Relaxed crystal structures

Li4La3Ge4 (Immm), relaxed in r2SCAN:
{"group": "Immm", "cell": {"a": 4.519, "b": 6.984, "c": 15.001}, "sites": [["Li", "8l", 0, 0.3104, 0.329], ["La", "2a", 0, 0, 0], ["La", "4j", 0.5, 0, 0.3669], ["Ge", "4h", 0, 0.1803, 0.5], ["Ge", "4i", 0, 0, 0.2129]]}

Li4La3Sn4 (Immm), relaxed in r2SCAN:
{"group": "Immm", "cell": {"a": 4.78, "b": 7.349, "c": 15.796}, "sites": [["Li", "8l", 0, 0.3107, 0.3286], ["La", "2a", 0, 0, 0], ["La", "4j", 0.5, 0, 0.3679], ["Sn", "4h", 0, 0.1932, 0.5], ["Sn", "4i", 0, 0, 0.2138]]}

La3Mg4Cd4 (R-3m), relaxed in r2SCAN:
{"group": "R-3m", "cell": {"a": 5.044, "c": 39.656}, "sites": [["La", "3a", 0, 0, 0], ["La", "6c", 0, 0, 0.4538], ["Mg", "6c", 0, 0, 0.0804], ["Mg", "6c", 0, 0, 0.3692], ["Cd", "6c", 0, 0, 0.1594], ["Cd", "6c", 0, 0, 0.2829]]}

La3Mg4Cd4 (R-3m), relaxed in r2SCAN:
{"group": "R-3m", "cell": {"a": 5.28, "c": 36.557}, "sites": [["La", "3a", 0, 0, 0], ["La", "6c", 0, 0, 0.4484], ["Cd", "6c", 0, 0, 0.0878], ["Cd", "6c", 0, 0, 0.3612], ["Mg", "6c", 0, 0, 0.1721], ["Mg", "6c", 0, 0, 0.2733]]}

La3Ru4Sn4 (I-43m), relaxed in r2SCAN:
{"group": "I-43m", "cell": {"a": 8.054}, "sites": [["La", "6b", 0, 0.5, 0.5], ["Ru", "8c", 0.1193, 0.1193, 0.1193], ["Sn", "8c", 0.3031, 0.3031, 0.3031]]}

La3Y4Th4 (I4/mmm), relaxed in r2SCAN:
{"group": "I4/mmm", "cell": {"a": 3.6, "c": 57.263}, "sites": [["La", "2a", 0, 0, 0], ["Y", "4e", 0, 0, 0.0901], ["La", "4e", 0, 0, 0.1781], ["Y", "4e", 0, 0, 0.2718], ["Th", "4e", 0, 0, 0.3658], ["Th", "4e", 0, 0, 0.4546]]}

La3Ce4Th4 (I4/mmm), relaxed in r2SCAN:
{"group": "I4/mmm", "cell": {"a": 3.539, "c": 55.748}, "sites": [["La", "2a", 0, 0, 0], ["Ce", "4e", 0, 0, 0.0903], ["La", "4e", 0, 0, 0.1793], ["Ce", "4e", 0, 0, 0.2715], ["Th", "4e", 0, 0, 0.3668], ["Th", "4e", 0, 0, 0.4529]]}

La3Ce4Th4 (I4/mmm), relaxed in r2SCAN:
{"group": "I4/mmm", "cell": {"a": 3.494, "c": 55.826}, "sites": [["La", "2a", 0, 0, 0], ["Th", "4e", 0, 0, 0.0996], ["Th", "4e", 0, 0, 0.1866], ["Ce", "4e", 0, 0, 0.2705], ["Ce", "4e", 0, 0, 0.3568], ["La", "4e", 0, 0, 0.4464]]}

La3Y4Th4 (I4/mmm), relaxed in PBEsol:
{"group": "I4/mmm", "cell": {"a": 3.524, "c": 55.734}, "sites": [["La", "2a", 0, 0, 0], ["Th", "4e", 0, 0, 0.0941], ["Y", "4e", 0, 0, 0.1844], ["Th", "4e", 0, 0, 0.2716], ["Y", "4e", 0, 0, 0.3625], ["La", "4e", 0, 0, 0.4501]]}

La3Lu4Th4 (I4/mmm), relaxed in r2SCAN:
{"group": "I4/mmm", "cell": {"a": 3.545, "c": 56.614}, "sites": [["La", "2a", 0, 0, 0], ["Th", "4e", 0, 0, 0.0982], ["Lu", "4e", 0, 0, 0.1843], ["Th", "4e", 0, 0, 0.2723], ["Lu", "4e", 0, 0, 0.3591], ["La", "4e", 0, 0, 0.4472]]}

La3Th4Sc4 (I4/mmm), relaxed in PBEsol:
{"group": "I4/mmm", "cell": {"a": 3.462, "c": 52.841}, "sites": [["La", "2a", 0, 0, 0], ["Th", "4e", 0, 0, 0.1001], ["Sc", "4e", 0, 0, 0.1836], ["Th", "4e", 0, 0, 0.2732], ["Sc", "4e", 0, 0, 0.3576], ["La", "4e", 0, 0, 0.4467]]}
